Relaxed structures: Fm-3m Al(111) on P-3m1 CaCd2P2(0001)

7 cells of Al(111) on 3 of CaCd2P2(0001), with [2-31] along [1-100]; the film is strained by −0.4% and −0.4% in the plane and +0.5% along its normal. The learned potential PET-MAD placed the film on the substrate, for up to three pairs of terminations. DFT then relaxed up to 6 Å on each side of the interface, with the rest of the substrate held and the rest of the film rigid, and the same atoms of each slab alone.

The interface (Al42Ca12Cd24P24), relaxed in r2SCAN+rVV10:
102
Lattice="0 7.4086 0 -6.4161 -3.7043 0 0 0 53.76" pbc="T T F"
Cd -4.28 -2.467 6.935
Cd -2.141 1.237 6.935
Cd -0.003 4.941 6.935
P -2.143 -1.233 7.474
P -4.281 2.471 7.474
P -0.004 2.471 7.474
Ca -4.277 0.002 9.258
Ca 0 0.002 9.258
Ca -2.138 3.706 9.258
P -4.277 -2.469 10.916
P -2.139 1.235 10.916
P 0 4.94 10.916
Cd -2.139 -1.235 11.753
Cd -4.277 2.469 11.753
Cd 0 2.47 11.753
Cd -4.277 -2.47 13.684
Cd -2.139 1.235 13.684
Cd 0 4.939 13.684
P -2.139 -1.235 14.543
P -4.277 2.469 14.543
P 0 2.47 14.543
Ca -4.277 0 16.224
Ca 0 0 16.224
Ca -2.139 3.704 16.224
P -4.277 -2.47 17.904
P -2.139 1.235 17.904
P 0 4.939 17.904
Cd -2.139 -1.235 18.763
Cd -4.277 2.469 18.763
Cd 0 2.47 18.763
Cd -4.277 -2.47 20.695
Cd -2.139 1.235 20.695
Cd 0 4.939 20.695
P -2.139 -1.235 21.554
P -4.277 2.469 21.554
P 0 2.47 21.554
Ca -4.277 0 23.235
Ca 0 0 23.235
Ca -2.139 3.704 23.235
P -4.277 -2.47 24.915
P -2.139 1.235 24.915
P 0 4.939 24.915
Cd -2.139 -1.235 25.774
Cd -4.277 2.469 25.774
Cd 0 2.47 25.774
Cd -4.277 -2.47 27.706
Cd -2.139 1.235 27.706
Cd 0 4.939 27.706
P -6.412 -1.238 28.55
P -2.143 -1.236 28.549
P -4.276 2.474 28.549
Ca -4.29 0 30.222
Ca -6.407 3.694 30.222
Ca -2.131 3.717 30.222
P -2.136 1.235 31.757
P -6.412 1.238 31.855
P -4.276 -2.469 32.12
Cd -2.029 -1.129 32.758
Cd -4.235 2.322 32.762
Cd -0.147 2.516 32.763
Al -4.271 4.937 34.58
Al -3.353 0.147 35.324
Al -0.578 0.719 35.323
Al -2.464 2.839 35.326
Al -6.06 -0.35 35.393
Al -5.217 2.325 35.396
Al -1.534 5.425 35.389
Al -5.793 -1.96 37.626
Al -3.072 -1.439 37.623
Al -3.976 3.35 37.628
Al -4.874 0.697 37.678
Al -2.142 1.216 37.65
Al -1.231 3.849 37.675
Al -0.328 6.522 37.679
Al -4.591 -0.909 39.978
Al -1.841 -0.38 39.978
Al -3.674 1.737 39.978
Al -0.925 2.266 39.978
Al -5.508 3.854 39.978
Al -2.758 4.383 39.978
Al -0.008 4.912 39.978
Al -6.119 -0.379 42.286
Al -3.369 0.15 42.286
Al -0.619 0.679 42.286
Al -5.202 2.266 42.286
Al -2.452 2.796 42.286
Al -4.285 4.912 42.286
Al -1.536 5.442 42.286
Al -5.811 -1.97 44.59
Al -3.061 -1.441 44.59
Al -4.894 0.676 44.59
Al -2.145 1.205 44.59
Al -3.978 3.322 44.59
Al -1.228 3.851 44.59
Al -0.311 6.497 44.59
Al -4.584 -0.909 46.913
Al -1.834 -0.38 46.913
Al -3.667 1.737 46.913
Al -0.917 2.266 46.913
Al -5.5 3.854 46.913
Al -2.751 4.383 46.913
Al -0.001 4.912 46.913

The strained slab of Fm-3m Al(111) alone (Al42), relaxed in r2SCAN+rVV10:
42
Lattice="0 7.4086 0 -6.4161 -3.7043 0 0 0 25.6" pbc="T T F"
Al -4.256 -2.457 6.982
Al -6.089 -0.34 6.982
Al -3.339 0.189 6.982
Al -0.59 0.718 6.982
Al -5.173 2.305 6.982
Al -2.423 2.835 6.982
Al -1.506 5.481 6.982
Al -5.8 -1.94 9.32
Al -3.05 -1.41 9.32
Al -4.883 0.706 9.32
Al -2.134 1.236 9.32
Al -3.967 3.352 9.32
Al -1.217 3.881 9.32
Al -0.3 6.527 9.32
Al -4.577 -0.885 11.647
Al -1.827 -0.356 11.647
Al -6.41 1.232 11.647
Al -3.661 1.761 11.647
Al -0.911 2.29 11.647
Al -5.494 3.877 11.647
Al -2.744 4.407 11.647
Al -6.105 -0.356 13.955
Al -3.355 0.173 13.955
Al -0.605 0.702 13.955
Al -5.188 2.29 13.955
Al -2.438 2.819 13.955
Al -4.272 4.936 13.955
Al -1.522 5.465 13.955
Al -5.797 -1.946 16.258
Al -3.047 -1.417 16.258
Al -4.88 0.7 16.258
Al -2.131 1.229 16.258
Al -3.964 3.345 16.258
Al -1.214 3.875 16.258
Al -0.298 6.521 16.258
Al -4.57 -0.886 18.582
Al -1.82 -0.356 18.582
Al -6.403 1.231 18.582
Al -3.653 1.76 18.582
Al -0.903 2.29 18.582
Al -5.486 3.877 18.582
Al -2.737 4.406 18.582
